Relaxed structures: R-3m RbNdO2(10-14) on Amm2 BaTiO3(010)

3 cells of RbNdO2(10-14) on 4 of BaTiO3(010), with [20-2-1] along [100]; the film is strained by +4.3% and +2.5% in the plane and −2.2% along its normal. The learned potential PET-MAD placed the film on the substrate, for up to three pairs of terminations. DFT then relaxed up to 6 Å on each side of the interface, with the rest of the substrate held and the rest of the film rigid, and the same atoms of each slab alone.

The interface (28 Ba, 21 Nd, 126 O, 21 Rb and 28 Ti atoms), relaxed in r2SCAN+rVV10:
224
Lattice="7.9432 0 0 0 11.3665 0 0 0 51.2" pbc="T T F"
O 1.984 1.417 6.676
O 5.955 1.417 6.676
O 1.984 7.101 6.676
O 5.955 7.101 6.676
Ba 0.003 0.006 7.736
Ba 3.975 0.006 7.736
Ba 0.003 5.689 7.736
Ba 3.975 5.689 7.736
O 3.967 3.015 7.833
O 7.938 3.015 7.833
O 3.967 8.698 7.833
O 7.938 8.698 7.833
Ti 1.995 2.628 7.919
Ti 5.967 2.628 7.919
Ti 1.995 8.311 7.919
Ti 5.967 8.311 7.919
O 1.982 4.432 9.22
O 5.954 4.432 9.22
O 1.982 10.115 9.22
O 5.954 10.115 9.22
O 1.986 1.513 9.339
O 5.958 1.513 9.339
O 1.986 7.196 9.339
O 5.958 7.196 9.339
O 3.968 0.065 10.669
O 7.94 0.065 10.669
Ba 0.003 2.854 10.719
Ba 3.974 2.854 10.719
Ti 1.992 5.599 10.665
Ti 5.964 5.599 10.665
O 3.968 5.748 10.669
O 7.94 5.748 10.669
Ba 0.003 8.537 10.719
Ba 3.974 8.537 10.719
Ti 1.992 11.283 10.665
Ti 5.964 11.283 10.665
O 1.986 1.513 12.129
O 5.957 1.513 12.129
O 1.986 4.354 12.083
O 5.957 4.354 12.083
O 1.986 7.196 12.129
O 5.957 7.196 12.129
O 1.986 10.038 12.083
O 5.957 10.038 12.083
Ba 0 0.007 13.523
Ba 3.972 0.007 13.523
Ti 1.986 2.783 13.523
Ti 5.957 2.783 13.523
O 0 2.919 13.523
O 3.972 2.919 13.523
Ba 0 5.691 13.523
Ba 3.972 5.691 13.523
Ti 1.986 8.466 13.523
Ti 5.957 8.466 13.523
O 0 8.603 13.523
O 3.972 8.603 13.523
O 1.986 1.513 14.917
O 5.957 1.513 14.917
O 1.986 7.196 14.917
O 5.957 7.196 14.917
O 1.986 4.354 14.963
O 5.957 4.354 14.963
O 1.986 10.038 14.963
O 5.957 10.038 14.963
O 0 0.078 16.357
O 3.972 0.078 16.357
Ba 0 2.849 16.357
Ba 3.972 2.849 16.357
Ti 1.986 5.625 16.357
Ti 5.957 5.625 16.357
O 0 5.761 16.357
O 3.972 5.761 16.357
Ba 0 8.532 16.357
Ba 3.972 8.532 16.357
Ti 1.986 11.308 16.357
Ti 5.957 11.308 16.357
O 1.986 1.513 17.797
O 5.957 1.513 17.797
O 1.986 4.354 17.751
O 5.957 4.354 17.751
O 1.986 7.196 17.797
O 5.957 7.196 17.797
O 1.986 10.038 17.751
O 5.957 10.038 17.751
Ba 0 0.007 19.191
Ba 3.972 0.007 19.191
Ti 1.986 2.783 19.191
Ti 5.957 2.783 19.191
O 0 2.919 19.191
O 3.972 2.919 19.191
Ba 0 5.691 19.191
Ba 3.972 5.691 19.191
Ti 1.986 8.466 19.191
Ti 5.957 8.466 19.191
O 0 8.603 19.191
O 3.972 8.603 19.191
O 5.969 1.522 20.548
O 1.99 1.534 20.566
O 1.981 7.197 20.582
O 5.97 7.205 20.572
O 1.994 4.358 20.682
O 5.96 4.358 20.675
O 2 10.019 20.666
O 5.968 10.023 20.679
Ba 7.935 2.872 21.938
O 4.005 0.091 21.997
Ba 3.964 2.859 21.974
Ti 1.943 5.644 22.047
O 3.99 5.794 21.997
Ba 3.952 8.567 22.02
Ba 7.933 8.57 22.004
O 0.055 0.054 22.064
Ti 5.851 5.631 22.062
O 0.048 5.75 22.085
Ti 1.957 11.274 22.08
Ti 5.871 11.289 22.085
O 6.016 1.549 23.275
O 1.964 1.528 23.39
O 1.979 7.236 23.387
O 5.973 7.244 23.374
O 5.888 4.473 23.525
O 2.049 10.125 23.524
O 2.056 4.484 23.564
O 5.954 10.148 23.56
Ti 5.968 2.676 24.656
Ti 1.984 2.785 24.655
O 7.903 3.098 24.71
O 3.998 2.917 24.783
Ti 1.982 8.336 24.797
Ti 5.887 8.39 24.756
Ba 0.049 0.088 24.919
Ba 7.919 5.744 24.903
O 3.971 8.709 24.921
O 0.072 8.773 24.88
Ba 3.991 5.594 25.418
Ba 3.901 0.2 25.602
O 6.057 1.473 25.966
O 1.849 1.803 26.126
O 1.949 7.084 26.085
O 6.032 7.221 26.06
O 3.535 4.538 27.884
O 3.648 0.485 28.181
Nd 2.143 2.491 28.43
Rb 6.262 2.485 28.427
Rb 6.249 9.921 28.399
Nd 2.136 6.411 28.546
Rb 6.137 6.354 28.589
O 0.574 4.381 28.737
O 3.637 8.187 28.673
O 0.604 0.556 28.788
Nd 2.207 10.02 28.761
O 0.578 8.252 28.852
O 2.028 2.507 30.811
O 1.976 6.262 30.901
O 2.024 10.103 30.983
Nd 0.41 0.629 31.118
Rb 4.454 0.586 31.065
Nd 0.447 4.384 31.092
Rb 4.413 4.372 31.07
Nd 0.397 8.154 31.172
Rb 4.395 8.151 31.233
O 6.811 2.496 31.346
O 6.817 10.077 31.348
O 6.814 6.284 31.364
O 0.294 0.649 33.527
O 0.294 4.438 33.527
O 0.294 8.227 33.527
Rb 2.661 2.46 33.745
Nd 6.638 2.467 33.742
Rb 2.661 6.249 33.745
Nd 6.638 6.256 33.742
Rb 2.661 10.038 33.745
Nd 6.638 10.045 33.742
O 5.029 0.492 33.959
O 5.029 4.281 33.959
O 5.029 8.07 33.959
O 6.492 2.544 36.115
O 6.492 6.332 36.115
O 6.492 10.121 36.115
Rb 0.916 0.566 36.334
Nd 4.893 0.573 36.33
Rb 0.916 4.354 36.334
Nd 4.893 4.361 36.33
Rb 0.916 8.143 36.334
Nd 4.893 8.15 36.33
O 3.284 2.387 36.547
O 3.284 6.175 36.547
O 3.284 9.964 36.547
O 4.747 0.649 38.703
O 4.747 4.438 38.703
O 4.747 8.227 38.703
Nd 3.147 2.467 38.918
Rb 7.114 2.46 38.922
Rb 7.114 6.249 38.922
Nd 3.147 6.256 38.918
Nd 3.147 10.045 38.918
Rb 7.114 10.038 38.922
O 1.539 0.492 39.135
O 1.539 4.281 39.135
O 1.539 8.07 39.135
O 2.937 2.44 41.365
O 2.937 6.229 41.365
O 2.937 10.017 41.365
Nd 1.375 0.545 41.606
Rb 5.264 0.547 41.551
Nd 1.375 4.334 41.606
Rb 5.264 4.335 41.551
Nd 1.375 8.123 41.606
Rb 5.264 8.124 41.551
O 7.688 2.435 41.812
O 7.688 6.224 41.812
O 7.688 10.013 41.812
O 1.121 0.546 43.953
O 1.121 4.335 43.953
O 1.121 8.123 43.953
Nd 7.388 2.434 44.116
Nd 7.388 6.223 44.116
Nd 7.388 10.012 44.116
O 5.953 0.549 44.228
O 5.953 4.338 44.228
O 5.953 8.127 44.228
Rb 3.473 2.444 44.404
Rb 3.473 6.233 44.404
Rb 3.473 10.022 44.404

The strained slab of R-3m RbNdO2(10-14) alone (21 Nd, 42 O and 21 Rb atoms), relaxed in r2SCAN+rVV10:
84
Lattice="7.9432 0 0 0 11.3665 0 0 0 30.24" pbc="T T F"
Rb 6.169 2.461 7.144
Rb 6.17 6.251 7.146
Rb 6.167 10.038 7.146
O 3.622 0.571 7.318
O 3.622 4.359 7.318
O 3.622 8.149 7.318
Nd 2.21 2.465 7.474
Nd 2.21 6.254 7.475
Nd 2.209 10.043 7.474
O 0.561 0.573 7.572
O 0.562 4.362 7.572
O 0.562 8.15 7.572
O 1.946 2.466 9.714
O 1.946 6.255 9.714
O 1.946 10.044 9.714
Nd 0.336 0.569 9.906
Nd 0.336 4.358 9.906
Rb 4.393 4.351 9.95
Nd 0.337 8.147 9.906
Rb 4.394 8.141 9.949
Rb 4.391 0.562 9.95
O 6.754 2.466 10.129
O 6.754 6.255 10.129
O 6.754 10.043 10.129
O 0.222 0.618 12.317
O 0.222 4.407 12.317
O 0.222 8.195 12.317
Rb 2.589 2.429 12.536
Nd 6.566 2.436 12.533
Rb 2.589 6.218 12.536
Nd 6.566 6.224 12.533
Rb 2.589 10.007 12.536
Nd 6.566 10.013 12.533
O 4.957 0.461 12.75
O 4.957 4.25 12.75
O 4.957 8.039 12.75
O 6.42 2.512 14.905
O 6.42 6.301 14.905
O 6.42 10.09 14.905
Rb 0.844 0.534 15.124
Nd 4.821 0.541 15.121
Rb 0.844 4.323 15.124
Nd 4.821 4.33 15.121
Rb 0.844 8.112 15.124
Nd 4.821 8.119 15.121
O 3.212 2.355 15.338
O 3.212 6.144 15.338
O 3.212 9.933 15.338
O 4.675 0.618 17.493
O 4.675 4.407 17.493
O 4.675 8.195 17.493
Nd 3.076 2.436 17.709
Rb 7.042 2.429 17.712
Nd 3.076 6.224 17.709
Rb 7.042 6.218 17.712
Nd 3.076 10.013 17.709
Rb 7.042 10.007 17.712
O 1.467 0.461 17.926
O 1.467 4.25 17.926
O 1.467 8.039 17.926
O 2.866 2.408 20.156
O 2.866 6.197 20.156
O 2.866 9.986 20.156
Rb 5.193 0.515 20.342
Rb 5.193 4.304 20.342
Rb 5.193 8.093 20.342
Nd 1.304 0.514 20.396
Nd 1.304 4.303 20.396
Nd 1.304 8.091 20.396
O 7.616 2.404 20.602
O 7.616 6.193 20.602
O 7.616 9.982 20.602
O 1.049 0.514 22.743
O 1.049 4.303 22.743
O 1.049 8.092 22.743
Nd 7.316 2.403 22.906
Nd 7.316 6.192 22.906
Nd 7.316 9.981 22.906
O 5.882 0.517 23.019
O 5.882 4.306 23.019
O 5.882 8.095 23.019
Rb 3.402 2.413 23.195
Rb 3.402 6.202 23.195
Rb 3.402 9.991 23.195
